Relaxed structures from a DFT study of these cases:
- the reaction AlCl3* + CO(g) → AlCl3(CO)* at a top Al atom (originally bonded to 3 O) on bare α-Al2O3(0001)
- the reaction AlCl3(CO)* + 3 H* (on O) → Al vacancy holding 3 H + AlCl3(CO)(g) at a top Al atom (originally bonded to 3 O) on bare α-Al2O3(0001)
- the reaction Al* + 3 HCl(g) + CO(g) → Al vacancy holding 3 H + AlCl3(CO)(g) at a top Al atom (originally bonded to 3 O) on bare α-Al2O3(0001)
- the etch reaction 1/2 Al2O3(s) + 3 HCl(g) + CO(g) → AlCl3(CO)(g) + 1.5 H2O(g) of bulk Al2O3 (R-3c)
- a top Al atom (originally bonded to 3 O) carrying 3 Cl (the surface has 3 H on its O atoms) on bare α-Al2O3(0001)
- a top Al atom (originally bonded to 3 O) carrying 3 Cl and 1 CO (the surface has 3 H on its O atoms) on bare α-Al2O3(0001)

They can include metastable forms and reference structures, such as a clean host or a free molecule. Learned potentials proposed many of the starting structures, and made any amorphous part.

A slab (Al56Cl3H3O84), relaxed in r2SCAN+rVV10 with the first 35 atoms held:
146
Lattice="12.5758 0 0 -6.2879 10.891 0 0 0 27.5" pbc="T T F"
Al 0.001 0 6
Al 8.085 1.556 6
Al 3.594 3.112 6
Al -0.897 4.668 6
Al 7.187 6.224 6
Al 2.696 7.78 6
Al -1.796 9.335 6
O 11.002 0.59 6.137
O 1.299 1.069 6.137
O 3.871 1.453 6.137
O 6.511 2.146 6.137
O 9.383 2.625 6.137
O -0.621 3.009 6.137
O 2.019 3.702 6.137
O 4.892 4.181 6.137
O 7.464 4.565 6.137
O -2.472 5.258 6.137
O 0.401 5.737 6.137
O 2.972 6.121 6.137
O 5.612 6.814 6.137
O -4.091 7.293 6.137
O -1.519 7.677 6.137
O 1.121 8.369 6.137
O 3.994 8.848 6.137
O 6.565 9.233 6.137
O -3.37 9.925 6.137
O -0.498 10.404 6.137
O 2.074 10.789 6.137
Al 5.391 1.038 7.002
Al 0.899 2.594 7.002
Al 8.984 4.149 7.002
Al 4.492 5.705 7.002
Al 0.001 7.261 7.002
Al -4.491 8.817 7.002
Al 3.594 10.373 7.002
Al 2.696 0.517 7.284
Al 10.782 2.076 7.282
Al 6.288 3.631 7.278
Al 1.797 5.188 7.283
Al -2.692 6.742 7.285
Al 5.389 8.299 7.284
Al 0.898 9.852 7.282
O 4.272 0.063 8.286
O 6.792 0.556 8.274
O 9.602 0.932 8.276
O -0.213 1.615 8.286
O 2.298 2.11 8.279
O 5.101 2.486 8.275
O 7.873 3.178 8.277
O 10.386 3.67 8.285
O 0.61 4.043 8.281
O 3.374 4.731 8.277
O 5.893 5.232 8.278
O 8.699 5.604 8.282
O -1.113 6.287 8.277
O 1.397 6.786 8.274
O 4.206 7.161 8.283
O 6.97 7.848 8.282
O -3.091 8.343 8.287
O -0.288 8.71 8.275
O 2.483 9.396 8.281
O 4.999 9.895 8.286
O -4.778 10.27 8.29
Al 8.094 1.55 9.147
Al 3.584 3.106 9.158
Al -0.894 4.675 9.176
Al 7.187 6.235 9.157
Al 2.686 7.778 9.178
Al -1.789 9.331 9.181
Al -6.285 10.889 9.184
Al 5.384 1.015 9.598
Al 0.892 2.594 9.582
Al 9.006 4.152 9.607
Al 4.473 5.729 9.597
Al 0.002 7.263 9.585
Al -4.485 8.822 9.591
Al 3.597 10.36 9.586
O 6.702 2.043 10.427
O 4.709 4.076 10.428
O 2.959 6.345 10.447
O 8.375 0.105 10.461
O 11.178 0.474 10.479
O 1.121 0.989 10.502
O 3.905 1.686 10.496
O 9.178 2.524 10.481
O -0.625 3.213 10.479
O 2.186 3.581 10.471
O 7.464 4.786 10.451
O -2.28 5.146 10.468
O 0.213 5.645 10.479
O 5.794 6.683 10.492
O 8.298 7.192 10.476
O -1.509 7.88 10.48
O 1.289 8.262 10.478
O 3.816 8.75 10.485
O 6.584 9.435 10.5
O -3.196 9.821 10.496
O -0.685 10.286 10.453
Al 6.282 3.63 11.206
Al 10.762 2.065 11.442
Al 2.733 0.534 11.503
Al 1.803 5.192 11.462
Al -2.685 6.736 11.453
Al 5.379 8.278 11.501
Al 0.886 9.864 11.47
Al 8.086 1.539 11.724
Al 3.627 3.131 11.747
Al 7.165 6.211 11.744
Al 0.004 0.005 11.773
Al -0.933 4.678 11.762
Al 2.703 7.769 11.76
Al -1.789 9.358 11.772
O 3.224 4.664 12.532
O 8.703 5.754 12.542
O 4.137 0.006 12.63
O 6.932 0.479 12.551
O 9.593 1.144 12.622
O -0.403 1.546 12.627
O 2.524 2.028 12.64
O 7.646 3.134 12.627
O 10.471 3.554 12.579
O 0.6 4.249 12.617
O -1.31 6.197 12.637
O 1.574 6.668 12.626
O 4.218 7.331 12.624
O 6.792 7.724 12.641
O -2.922 8.226 12.621
O -0.275 8.924 12.632
O 2.293 9.307 12.616
O 5.167 9.785 12.635
O -4.757 10.49 12.638
Al 0.93 2.594 12.705
O 5.232 2.743 12.66
H 8.457 3.693 12.658
O 6.036 5.067 12.668
Al -4.498 8.824 12.748
Al -0.001 7.262 12.771
Al 3.588 10.373 12.79
Al 5.417 1.012 13.159
Al 4.418 5.721 13.16
H 10.577 3.308 13.501
H 8.85 5.781 13.493
Al 6.366 3.717 13.929
Cl 5.871 1.701 15.22
Cl 4.661 4.964 15.212
Cl 7.922 4.423 15.291

A slab (Al56Cl3H3O84), relaxed in r2SCAN+rVV10 with the first 35 atoms held:
146
Lattice="12.5758 0 0 -6.2879 10.891 0 0 0 27.5" pbc="T T F"
Al 0.001 0 6
Al 8.085 1.556 6
Al 3.594 3.112 6
Al -0.897 4.668 6
Al 7.187 6.224 6
Al 2.696 7.78 6
Al -1.796 9.335 6
O 11.002 0.59 6.137
O 1.299 1.069 6.137
O 3.871 1.453 6.137
O 6.511 2.146 6.137
O 9.383 2.625 6.137
O -0.621 3.009 6.137
O 2.019 3.702 6.137
O 4.892 4.181 6.137
O 7.464 4.565 6.137
O -2.472 5.258 6.137
O 0.401 5.737 6.137
O 2.972 6.121 6.137
O 5.612 6.814 6.137
O -4.091 7.293 6.137
O -1.519 7.677 6.137
O 1.121 8.369 6.137
O 3.994 8.848 6.137
O 6.565 9.233 6.137
O -3.37 9.925 6.137
O -0.498 10.404 6.137
O 2.074 10.789 6.137
Al 5.391 1.038 7.002
Al 0.899 2.594 7.002
Al 8.984 4.149 7.002
Al 4.492 5.705 7.002
Al 0.001 7.261 7.002
Al -4.491 8.817 7.002
Al 3.594 10.373 7.002
Al 2.7 0.517 7.284
Al 10.786 2.082 7.279
Al 6.285 3.635 7.281
Al 1.797 5.186 7.285
Al -2.694 6.742 7.287
Al 5.392 8.292 7.286
Al 0.89 9.851 7.282
O 4.282 0.059 8.284
O 6.817 0.545 8.291
O 9.588 0.931 8.283
O -0.226 1.598 8.298
O 2.296 2.108 8.279
O 5.103 2.481 8.271
O 7.871 3.185 8.272
O 10.383 3.666 8.284
O 0.607 4.038 8.273
O 3.376 4.736 8.278
O 5.887 5.241 8.274
O 8.697 5.605 8.279
O -1.114 6.286 8.274
O 1.393 6.781 8.27
O 4.198 7.183 8.302
O 6.968 7.85 8.28
O -3.09 8.342 8.286
O -0.287 8.709 8.272
O 2.485 9.398 8.292
O 5 9.907 8.29
O -4.768 10.267 8.28
Al 8.086 1.589 9.153
Al 3.593 3.11 9.167
Al -0.895 4.676 9.174
Al 7.182 6.235 9.167
Al 2.655 7.763 9.195
Al -1.787 9.326 9.187
Al -6.247 10.871 9.191
Al 3.596 10.369 9.485
Al 5.375 1.004 9.607
Al 0.905 2.592 9.585
Al 8.994 4.17 9.618
Al 4.48 5.724 9.617
Al -0.01 7.258 9.597
Al -4.477 8.812 9.602
O 6.704 2.018 10.404
O 4.721 4.069 10.433
O 7.452 4.787 10.441
O 1.089 0.971 10.492
O 3.887 1.678 10.488
O 9.172 2.511 10.475
O -0.619 3.217 10.45
O 2.192 3.587 10.456
O -2.281 5.156 10.459
O 0.209 5.636 10.475
O 2.96 6.365 10.455
O 5.797 6.693 10.497
O 8.3 7.188 10.476
O -1.518 7.882 10.478
O 1.284 8.25 10.472
O 6.586 9.441 10.483
O -3.194 9.826 10.494
O -0.676 10.276 10.46
O 8.49 0.069 10.603
O 11.082 0.454 10.551
O 3.816 8.846 10.559
Al 6.299 3.613 11.276
Al 10.788 2.134 11.386
Al 2.726 0.534 11.509
Al 1.791 5.176 11.466
Al -2.689 6.747 11.458
Al 0.865 9.829 11.536
Al 5.41 8.253 11.553
Al 7.993 1.617 11.767
Al 3.611 3.131 11.757
Al -0.943 4.684 11.77
Al 7.174 6.182 11.756
Al 2.679 7.728 11.818
Al -1.799 9.366 11.78
Al -6.277 10.88 11.804
Al 3.577 10.275 12.057
O 3.206 4.668 12.533
O 8.724 5.758 12.541
O 4.128 0.013 12.635
O 6.902 0.461 12.552
O 9.582 1.095 12.644
O -0.43 1.549 12.605
O 2.476 2.026 12.627
O 7.58 3.103 12.604
O 10.503 3.52 12.584
O 0.586 4.238 12.607
O -1.321 6.196 12.639
O 1.542 6.64 12.646
O 4.221 7.293 12.618
O -2.923 8.233 12.628
O 2.283 9.285 12.605
O 5.145 9.779 12.594
O 5.155 2.733 12.663
H 9.594 3.852 12.675
O 6.035 5.067 12.678
O 6.812 7.708 12.656
O -0.302 8.904 12.656
O -4.756 10.481 12.654
Al 0.894 2.593 12.802
Al -0.019 7.251 12.84
Al -4.494 8.816 12.81
Al 5.401 1.035 13.179
Al 4.42 5.691 13.201
H 9.798 1.402 13.533
H 8.831 5.728 13.499
Al 6.5 3.703 13.894
Cl 5.911 1.714 15.225
Cl 4.664 4.989 15.243
Cl 7.959 4.48 15.309

A slab (Al56Cl3H3O84), relaxed in r2SCAN+rVV10 with the first 35 atoms held:
146
Lattice="12.5758 0 0 -6.2879 10.891 0 0 0 27.5" pbc="T T F"
Al 0.001 0 6
Al 8.085 1.556 6
Al 3.594 3.112 6
Al -0.897 4.668 6
Al 7.187 6.224 6
Al 2.696 7.78 6
Al -1.796 9.335 6
O 11.002 0.59 6.137
O 1.299 1.069 6.137
O 3.871 1.453 6.137
O 6.511 2.146 6.137
O 9.383 2.625 6.137
O -0.621 3.009 6.137
O 2.019 3.702 6.137
O 4.892 4.181 6.137
O 7.464 4.565 6.137
O -2.472 5.258 6.137
O 0.401 5.737 6.137
O 2.972 6.121 6.137
O 5.612 6.814 6.137
O -4.091 7.293 6.137
O -1.519 7.677 6.137
O 1.121 8.369 6.137
O 3.994 8.848 6.137
O 6.565 9.233 6.137
O -3.37 9.925 6.137
O -0.498 10.404 6.137
O 2.074 10.789 6.137
Al 5.391 1.038 7.002
Al 0.899 2.594 7.002
Al 8.984 4.149 7.002
Al 4.492 5.705 7.002
Al 0.001 7.261 7.002
Al -4.491 8.817 7.002
Al 3.594 10.373 7.002
Al 2.696 0.521 7.283
Al 10.78 2.077 7.283
Al 6.289 3.632 7.285
Al 1.796 5.185 7.283
Al -2.696 6.738 7.284
Al 5.392 8.298 7.283
Al 0.899 9.855 7.276
O 4.272 0.064 8.278
O 6.79 0.563 8.277
O 9.599 0.93 8.271
O -0.21 1.618 8.275
O 2.297 2.12 8.276
O 5.104 2.493 8.283
O 7.863 3.183 8.28
O 10.384 3.673 8.283
O 0.609 4.043 8.276
O 3.377 4.729 8.286
O 5.89 5.23 8.284
O 8.696 5.605 8.29
O -1.116 6.289 8.282
O 1.402 6.78 8.277
O 4.21 7.157 8.279
O 6.973 7.84 8.288
O -3.091 8.336 8.281
O -0.287 8.711 8.277
O 2.485 9.395 8.276
O 5.001 9.888 8.285
O -4.778 10.267 8.287
Al 0.006 0.006 9.179
Al 8.089 1.57 9.151
Al 3.587 3.111 9.18
Al -0.899 4.665 9.177
Al 7.185 6.218 9.182
Al 2.706 7.771 9.154
Al -1.803 9.333 9.154
Al 5.381 1.065 9.597
Al 0.894 2.597 9.571
Al 8.982 4.156 9.633
Al 4.494 5.7 9.592
Al -0.006 7.236 9.593
Al -4.496 8.811 9.581
Al 3.618 10.369 9.59
O 8.366 0.109 10.43
O 11.201 0.475 10.446
O 9.197 2.508 10.444
O 1.306 8.267 10.433
O -0.683 10.296 10.432
O 1.116 0.991 10.488
O 3.865 1.677 10.45
O 6.697 2.011 10.495
O -0.615 3.207 10.479
O 2.171 3.587 10.494
O 4.709 4.083 10.487
O 7.463 4.788 10.487
O -2.28 5.152 10.482
O 0.206 5.624 10.458
O 2.979 6.332 10.469
O 5.775 6.707 10.492
O 8.31 7.204 10.495
O -1.488 7.903 10.495
O 3.784 8.757 10.498
O 6.579 9.433 10.497
O -3.198 9.803 10.476
Al 0.902 9.863 11.189
Al 10.76 2.048 11.418
Al 2.718 0.53 11.468
Al 6.302 3.624 11.501
Al 1.771 5.198 11.47
Al -2.662 6.739 11.464
Al 5.373 8.306 11.5
Al 8.113 1.565 11.735
Al 2.678 7.78 11.736
Al -1.784 9.343 11.742
Al 12.559 0.001 11.768
Al 3.619 3.108 11.764
Al -0.936 4.691 11.766
Al 7.179 6.199 11.766
O 9.617 1.09 12.551
O -0.413 1.538 12.624
O 2.494 2.003 12.625
Al 0.912 2.596 12.638
O 5.132 2.665 12.627
O 7.679 3.054 12.626
O 10.492 3.539 12.575
O 0.589 4.259 12.633
O 3.181 4.641 12.615
O 6.049 5.117 12.64
O 8.73 5.776 12.585
O 1.533 6.697 12.556
O 4.18 7.38 12.643
O 6.792 7.739 12.634
O -2.892 8.235 12.637
O 5.142 9.791 12.632
O -4.762 10.487 12.61
O -2.148 10.88 12.553
O 6.954 0.384 12.655
H 8.42 3.669 12.733
O -1.285 6.219 12.65
Al -4.485 8.825 12.677
O -0.203 8.94 12.662
O 2.243 9.356 12.659
Al 4.475 5.715 12.775
Al 5.347 1.056 13.131
Al 0.012 7.212 13.137
Al 3.634 10.403 13.131
H 10.644 3.248 13.475
H 8.908 5.946 13.51
Al 0.901 9.862 13.866
Cl 5.719 0.269 15.21
Cl 0.502 7.922 15.215
Cl 2.778 10.474 15.212

A slab (Al56CCl3H3O85), relaxed in r2SCAN+rVV10 with the first 35 atoms held:
148
Lattice="12.5758 0 0 -6.2879 10.891 0 0 0 27.5" pbc="T T F"
Al 0.001 0 6
Al 8.085 1.556 6
Al 3.594 3.112 6
Al -0.897 4.668 6
Al 7.187 6.224 6
Al 2.696 7.78 6
Al -1.796 9.335 6
O 11.002 0.59 6.137
O 1.299 1.069 6.137
O 3.871 1.453 6.137
O 6.511 2.146 6.137
O 9.383 2.625 6.137
O -0.621 3.009 6.137
O 2.019 3.702 6.137
O 4.892 4.181 6.137
O 7.464 4.565 6.137
O -2.472 5.258 6.137
O 0.401 5.737 6.137
O 2.972 6.121 6.137
O 5.612 6.814 6.137
O -4.091 7.293 6.137
O -1.519 7.677 6.137
O 1.121 8.369 6.137
O 3.994 8.848 6.137
O 6.565 9.233 6.137
O -3.37 9.925 6.137
O -0.498 10.404 6.137
O 2.074 10.789 6.137
Al 5.391 1.038 7.002
Al 0.899 2.594 7.002
Al 8.984 4.149 7.002
Al 4.492 5.705 7.002
Al 0.001 7.261 7.002
Al -4.491 8.817 7.002
Al 3.594 10.373 7.002
Al 2.692 0.52 7.283
Al 10.78 2.075 7.284
Al 6.292 3.633 7.283
Al 1.798 5.188 7.283
Al -2.696 6.74 7.284
Al 5.389 8.299 7.284
Al 0.902 9.852 7.283
O 4.279 0.06 8.289
O 6.789 0.565 8.28
O 9.599 0.929 8.271
O -0.207 1.619 8.276
O 2.31 2.116 8.289
O 5.099 2.489 8.283
O 7.862 3.169 8.29
O 10.383 3.671 8.279
O 0.615 4.048 8.28
O 3.375 4.731 8.278
O 5.891 5.226 8.279
O 8.694 5.598 8.284
O -1.11 6.294 8.278
O 1.401 6.79 8.28
O 4.204 7.152 8.276
O 6.971 7.839 8.282
O -3.092 8.338 8.281
O -0.292 8.729 8.294
O 2.479 9.397 8.277
O 5 9.893 8.28
O -4.777 10.268 8.282
Al 0.001 0.002 9.176
Al 8.103 1.545 9.17
Al 3.592 3.128 9.184
Al -0.899 4.67 9.166
Al 7.183 6.217 9.174
Al 2.699 7.782 9.176
Al -1.813 9.332 9.187
Al 5.396 1.047 9.532
Al 0.897 2.593 9.583
Al 8.983 4.146 9.622
Al 4.487 5.714 9.585
Al 0.01 7.269 9.584
Al -4.501 8.809 9.579
Al 3.598 10.361 9.605
O 8.372 0.112 10.458
O 11.189 0.482 10.456
O 1.114 0.978 10.481
O 3.916 1.639 10.507
O 6.66 2.022 10.511
O 9.192 2.506 10.46
O -0.616 3.217 10.464
O 2.194 3.583 10.484
O 4.701 4.096 10.47
O 7.466 4.777 10.485
O -2.281 5.152 10.455
O 0.215 5.65 10.479
O 2.978 6.324 10.479
O 5.784 6.698 10.482
O 8.301 7.188 10.476
O -1.504 7.901 10.479
O 1.293 8.265 10.478
O 3.813 8.73 10.454
O 6.58 9.432 10.487
O -3.206 9.796 10.48
O -0.676 10.378 10.541
Al 10.769 2.054 11.434
Al -2.687 6.724 11.433
Al 2.676 0.509 11.495
Al 6.291 3.653 11.475
Al 1.788 5.192 11.478
Al 5.375 8.306 11.483
Al 0.943 9.861 11.507
Al 8.141 1.545 11.75
Al -0.933 4.678 11.742
Al 12.543 0.002 11.763
Al 3.602 3.122 11.777
Al 7.177 6.205 11.756
Al 2.703 7.794 11.755
Al -1.807 9.318 11.791
Al 5.39 1.011 12.319
O 10.491 3.551 12.54
O 6.988 0.481 12.63
O 9.627 1.124 12.644
O -0.412 1.541 12.622
O 2.474 2.009 12.617
O 5.144 2.684 12.577
O 7.737 3.094 12.632
H 8.483 3.725 12.64
O 0.591 4.254 12.621
O 3.186 4.639 12.633
O 6.06 5.112 12.639
O 8.724 5.749 12.572
O -1.308 6.2 12.624
O 1.58 6.676 12.622
O 4.213 7.364 12.631
O 6.788 7.731 12.63
O -2.939 8.198 12.629
O -0.268 8.918 12.626
O 2.327 9.319 12.601
O 5.139 9.786 12.607
O -4.794 10.486 12.627
O -2.212 10.853 12.605
Al 0.901 2.597 12.743
Al -4.508 8.829 12.713
Al 4.485 5.707 12.778
Al 0.005 7.259 12.768
Al 3.597 10.365 13.069
H 10.628 3.327 13.467
H 8.929 5.973 13.481
C 7.407 2.542 14.816
O 6.403 3.013 15.013
Cl 3.39 10.484 15.367
Cl 10.651 3.056 15.636
Al 9.076 1.664 15.744
Cl 8.132 1.579 17.618

A slab (Al56CCl3H3O85), relaxed in r2SCAN+rVV10 with the first 35 atoms held:
148
Lattice="12.5758 0 0 -6.2879 10.891 0 0 0 27.5" pbc="T T F"
Al 0.001 0 6
Al 8.085 1.556 6
Al 3.594 3.112 6
Al -0.897 4.668 6
Al 7.187 6.224 6
Al 2.696 7.78 6
Al -1.796 9.335 6
O 11.002 0.59 6.137
O 1.299 1.069 6.137
O 3.871 1.453 6.137
O 6.511 2.146 6.137
O 9.383 2.625 6.137
O -0.621 3.009 6.137
O 2.019 3.702 6.137
O 4.892 4.181 6.137
O 7.464 4.565 6.137
O -2.472 5.258 6.137
O 0.401 5.737 6.137
O 2.972 6.121 6.137
O 5.612 6.814 6.137
O -4.091 7.293 6.137
O -1.519 7.677 6.137
O 1.121 8.369 6.137
O 3.994 8.848 6.137
O 6.565 9.233 6.137
O -3.37 9.925 6.137
O -0.498 10.404 6.137
O 2.074 10.789 6.137
Al 5.391 1.038 7.002
Al 0.899 2.594 7.002
Al 8.984 4.149 7.002
Al 4.492 5.705 7.002
Al 0.001 7.261 7.002
Al -4.491 8.817 7.002
Al 3.594 10.373 7.002
Al 2.697 0.52 7.282
Al 10.78 2.077 7.282
Al 6.289 3.628 7.282
Al 1.797 5.187 7.283
Al -2.692 6.742 7.286
Al 5.389 8.3 7.284
Al 0.898 9.854 7.28
O 4.271 0.058 8.28
O 6.792 0.552 8.264
O 9.601 0.929 8.27
O -0.213 1.62 8.281
O 2.294 2.117 8.272
O 5.1 2.491 8.271
O 7.87 3.185 8.282
O 10.385 3.675 8.28
O 0.61 4.05 8.279
O 3.379 4.732 8.283
O 5.893 5.233 8.287
O 8.692 5.602 8.295
O -1.113 6.289 8.276
O 1.402 6.786 8.276
O 4.214 7.157 8.289
O 6.967 7.843 8.292
O -3.093 8.341 8.29
O -0.287 8.709 8.275
O 2.485 9.394 8.276
O 5.003 9.894 8.284
O -4.778 10.267 8.288
Al 0.004 0.007 9.18
Al 8.091 1.546 9.153
Al 3.589 3.105 9.159
Al -0.9 4.674 9.171
Al 7.181 6.226 9.161
Al 2.695 7.779 9.167
Al -1.788 9.333 9.184
Al 5.38 1.017 9.591
Al 0.897 2.599 9.58
Al 8.99 4.146 9.622
Al 4.481 5.715 9.61
Al 0.004 7.27 9.58
Al -4.484 8.827 9.585
Al 3.598 10.369 9.583
O 3.874 1.682 10.449
O 6.708 2.016 10.401
O 8.381 0.103 10.459
O 11.188 0.475 10.469
O 1.12 0.986 10.484
O 9.193 2.513 10.453
O -0.618 3.225 10.468
O 2.192 3.599 10.465
O 4.731 4.097 10.466
O 7.438 4.788 10.516
O -2.286 5.158 10.463
O 0.211 5.659 10.482
O 2.964 6.348 10.46
O 5.788 6.673 10.542
O 8.301 7.192 10.481
O -1.506 7.885 10.477
O 1.29 8.269 10.477
O 3.819 8.755 10.474
O 6.592 9.428 10.506
O -3.199 9.818 10.502
O -0.688 10.29 10.452
Al 6.294 3.526 11.306
Al 10.769 2.07 11.433
Al 1.79 5.195 11.448
Al -2.667 6.745 11.436
Al 2.735 0.55 11.496
Al 5.38 8.298 11.499
Al 0.884 9.893 11.473
Al 8.107 1.563 11.741
Al 3.622 3.132 11.74
Al 7.206 6.238 11.732
Al 2.679 7.811 11.73
Al 0.011 0.02 11.766
Al -0.935 4.681 11.759
Al -1.784 9.378 11.782
O 5.165 2.717 12.548
O 10.491 3.553 12.536
O 4.149 0.029 12.628
O 6.942 0.493 12.556
O 9.615 1.145 12.612
O -0.399 1.55 12.618
O 2.498 2.037 12.622
O 7.645 3.128 12.574
H 8.411 3.729 12.592
O 0.6 4.267 12.615
O 3.185 4.654 12.574
O 8.71 5.759 12.587
O -1.309 6.206 12.635
O 1.591 6.682 12.634
O 4.186 7.409 12.633
O -2.922 8.227 12.619
O -0.27 8.928 12.628
O 2.29 9.329 12.612
O 5.176 9.797 12.629
O -4.753 10.507 12.633
Al 0.914 2.611 12.736
O 6.8 7.728 12.651
Al -4.495 8.844 12.712
Al 0.006 7.268 12.762
Al 3.596 10.381 12.8
O 6.011 5.18 12.895
Al 5.426 1.091 13.102
Al 4.236 5.823 13.176
H 10.42 3.349 13.474
H 8.957 5.954 13.493
C 5.993 4.798 14.196
O 4.966 5.265 14.768
Cl 5.863 1.535 15.306
Cl 9.152 3.253 15.365
Al 7.04 3.481 15.38
Cl 6.53 4.17 17.312

A slab (Al56CCl3H3O85), relaxed in r2SCAN+rVV10 with the first 35 atoms held:
148
Lattice="12.5758 0 0 -6.2879 10.891 0 0 0 27.5" pbc="T T F"
Al 0.001 0 6
Al 8.085 1.556 6
Al 3.594 3.112 6
Al -0.897 4.668 6
Al 7.187 6.224 6
Al 2.696 7.78 6
Al -1.796 9.335 6
O 11.002 0.59 6.137
O 1.299 1.069 6.137
O 3.871 1.453 6.137
O 6.511 2.146 6.137
O 9.383 2.625 6.137
O -0.621 3.009 6.137
O 2.019 3.702 6.137
O 4.892 4.181 6.137
O 7.464 4.565 6.137
O -2.472 5.258 6.137
O 0.401 5.737 6.137
O 2.972 6.121 6.137
O 5.612 6.814 6.137
O -4.091 7.293 6.137
O -1.519 7.677 6.137
O 1.121 8.369 6.137
O 3.994 8.848 6.137
O 6.565 9.233 6.137
O -3.37 9.925 6.137
O -0.498 10.404 6.137
O 2.074 10.789 6.137
Al 5.391 1.038 7.002
Al 0.899 2.594 7.002
Al 8.984 4.149 7.002
Al 4.492 5.705 7.002
Al 0.001 7.261 7.002
Al -4.491 8.817 7.002
Al 3.594 10.373 7.002
Al 2.697 0.52 7.282
Al 10.781 2.077 7.283
Al 6.289 3.628 7.282
Al 1.797 5.187 7.283
Al -2.692 6.742 7.286
Al 5.389 8.3 7.284
Al 0.898 9.854 7.28
O 4.271 0.058 8.28
O 6.792 0.552 8.264
O 9.601 0.929 8.27
O -0.213 1.62 8.281
O 2.294 2.117 8.272
O 5.1 2.491 8.271
O 7.869 3.185 8.282
O 10.384 3.675 8.28
O 0.61 4.05 8.279
O 3.379 4.732 8.283
O 5.893 5.233 8.287
O 8.692 5.602 8.295
O -1.113 6.289 8.276
O 1.402 6.786 8.276
O 4.215 7.158 8.29
O 6.967 7.843 8.292
O -3.093 8.341 8.29
O -0.287 8.709 8.275
O 2.485 9.394 8.276
O 5.003 9.894 8.284
O -4.779 10.267 8.288
Al 0.004 0.007 9.18
Al 8.091 1.546 9.153
Al 3.589 3.105 9.159
Al -0.9 4.674 9.171
Al 7.181 6.226 9.16
Al 2.695 7.779 9.167
Al -1.788 9.333 9.184
Al 5.38 1.017 9.591
Al 0.897 2.599 9.581
Al 8.99 4.147 9.622
Al 4.48 5.715 9.61
Al 0.004 7.271 9.58
Al -4.484 8.827 9.584
Al 3.598 10.369 9.584
O 3.874 1.682 10.449
O 6.707 2.017 10.401
O 8.381 0.103 10.459
O 11.188 0.475 10.469
O 1.12 0.986 10.484
O 9.193 2.513 10.452
O -0.618 3.225 10.467
O 2.192 3.599 10.465
O 4.731 4.097 10.466
O 7.438 4.788 10.516
O -2.287 5.158 10.463
O 0.211 5.659 10.481
O 2.965 6.348 10.46
O 5.788 6.673 10.542
O 8.302 7.192 10.481
O -1.506 7.885 10.476
O 1.29 8.27 10.477
O 3.819 8.755 10.474
O 6.592 9.428 10.506
O -3.199 9.818 10.502
O -0.688 10.29 10.451
Al 6.293 3.527 11.308
Al 10.769 2.07 11.433
Al 1.789 5.195 11.447
Al -2.667 6.745 11.435
Al 2.734 0.549 11.496
Al 5.38 8.298 11.499
Al 0.885 9.893 11.473
Al 8.106 1.563 11.741
Al 3.622 3.132 11.74
Al 7.206 6.238 11.731
Al 2.679 7.811 11.73
Al 0.01 0.02 11.766
Al -0.935 4.681 11.759
Al -1.785 9.378 11.782
O 5.164 2.717 12.548
O 10.491 3.553 12.536
O 4.148 0.029 12.627
O 6.942 0.493 12.556
O 9.615 1.146 12.611
O -0.398 1.551 12.617
O 2.498 2.037 12.622
O 7.645 3.128 12.574
H 8.411 3.729 12.593
O 0.6 4.266 12.614
O 3.185 4.654 12.574
O 8.71 5.759 12.587
O -1.309 6.206 12.635
O 1.59 6.682 12.633
O 4.186 7.409 12.633
O -2.922 8.227 12.619
O -0.271 8.928 12.628
O 2.29 9.33 12.613
O 5.176 9.797 12.629
O -4.753 10.507 12.633
Al 0.915 2.611 12.738
O 6.8 7.728 12.651
Al -4.495 8.844 12.712
Al 0.005 7.268 12.764
Al 3.596 10.381 12.801
O 6.011 5.177 12.891
Al 5.426 1.091 13.101
Al 4.237 5.822 13.175
H 10.42 3.348 13.473
H 8.956 5.956 13.493
C 5.994 4.793 14.193
O 4.969 5.263 14.766
Cl 5.858 1.533 15.306
Cl 9.15 3.237 15.365
Al 7.04 3.476 15.379
Cl 6.533 4.17 17.31
